Relaxed structures: P-4m2 InGaAs2(100) [zincblende (110)] on F-43m InP(110)

1 cell of InGaAs2(100) on 1 of InP(110), with [010] along [1-10]; the film is strained by +0.8% and −0.7% in the plane and +0.2% along its normal. The learned potential PET-MAD placed the film on the substrate, for up to three pairs of terminations. DFT then relaxed up to 6 Å on each side of the interface, with the rest of the substrate held and the rest of the film rigid, and the same atoms of each slab alone.

The strained slab of P-4m2 InGaAs2(100) [zincblende (110)] alone (12 As, 6 Ga and 6 In atoms), relaxed in r2SCAN+rVV10:
24
Lattice="4.162 0 0 0 5.886 0 0 0 38.4" pbc="T T F"
As 4.16 1.568 7.566
Ga 2.079 2.645 8.349
In 4.161 0.133 9.805
As 2.08 4.431 10.005
As 4.161 1.669 11.972
Ga 2.08 3.031 12.051
In 4.16 0.104 14.082
As 2.08 4.41 14.084
As 0 1.695 16.152
Ga 2.08 3.048 16.153
In 4.16 0.104 18.221
As 2.08 4.41 18.222
As 0 1.695 20.29
Ga 2.08 3.048 20.292
In 4.16 0.104 22.36
As 2.08 4.41 22.361
As 0 1.695 24.429
Ga 2.08 3.048 24.43
In 0 0.094 26.482
As 2.083 4.38 26.506
As 0.005 1.7 28.576
Ga 2.086 3.059 28.63
In 4.158 5.574 30.199
As 2.079 4.178 30.831

The interface (12 As, 6 Ga, 17 In and 11 P atoms), relaxed in r2SCAN+rVV10:
46
Lattice="4.162 0 0 0 5.886 0 0 0 60.48" pbc="T T F"
P 2.079 4.235 7.139
In 4.16 5.468 7.799
In 2.084 2.93 9.359
P 0.002 1.466 9.459
P 2.082 4.383 11.493
In 0.002 5.865 11.553
P 0 1.472 13.599
In 2.081 2.943 13.599
In 0 0 15.68
P 2.081 4.415 15.68
P 0 1.472 17.761
In 2.081 2.943 17.761
In 0 0 19.842
P 2.081 4.415 19.842
P 0 1.472 21.923
In 2.081 2.943 21.923
In 0.003 0.003 24.002
P 2.083 4.419 23.994
P 0.004 1.472 26.084
In 2.084 2.939 26.066
P 2.083 4.42 28.126
In 0.003 5.884 28.168
As 0.005 1.473 30.347
In 2.086 3.04 30.257
As 2.089 4.643 32.324
Ga 0.007 0.104 32.383
As 0.008 1.467 34.43
In 2.09 3.05 34.395
Ga 0.01 0.098 36.478
As 2.092 4.631 36.477
As 0.01 1.46 38.547
In 2.09 3.039 38.546
Ga 0.01 0.098 40.617
As 2.092 4.631 40.615
As 0.01 1.46 42.686
In 2.09 3.039 42.685
Ga 0.01 0.098 44.755
As 2.092 4.631 44.754
As 0.01 1.46 46.825
In 2.09 3.039 46.823
Ga 0.014 0.081 48.862
As 2.095 4.601 48.927
As 0.015 1.478 50.905
In 2.098 3.071 51.102
Ga 0.008 5.593 52.572
As 2.091 4.507 53.342

The strained slab of P-4m2 InGaAs2(100) [zincblende (110)] alone (12 As, 6 Ga and 6 In atoms), relaxed in r2SCAN+rVV10:
24
Lattice="4.162 0 0 0 5.886 0 0 0 38.4" pbc="T T F"
As 0.004 1.224 7.569
In 2.086 2.619 8.201
Ga 0.012 0.109 9.773
As 2.092 4.636 9.818
As 0.011 1.433 11.892
In 2.093 3.031 11.913
Ga 0.01 0.098 13.968
As 2.092 4.631 13.966
As 0.01 1.46 16.037
In 2.09 3.039 16.035
Ga 0.01 0.098 18.106
As 2.092 4.631 18.105
As 0.01 1.46 20.175
In 2.09 3.039 20.174
Ga 0.01 0.098 22.245
As 2.092 4.631 22.244
As 0.01 1.46 24.314
In 2.09 3.039 24.313
Ga 0.014 0.081 26.351
As 2.095 4.601 26.417
As 0.015 1.478 28.395
In 2.098 3.071 28.591
Ga 0.008 5.593 30.061
As 2.091 4.507 30.831
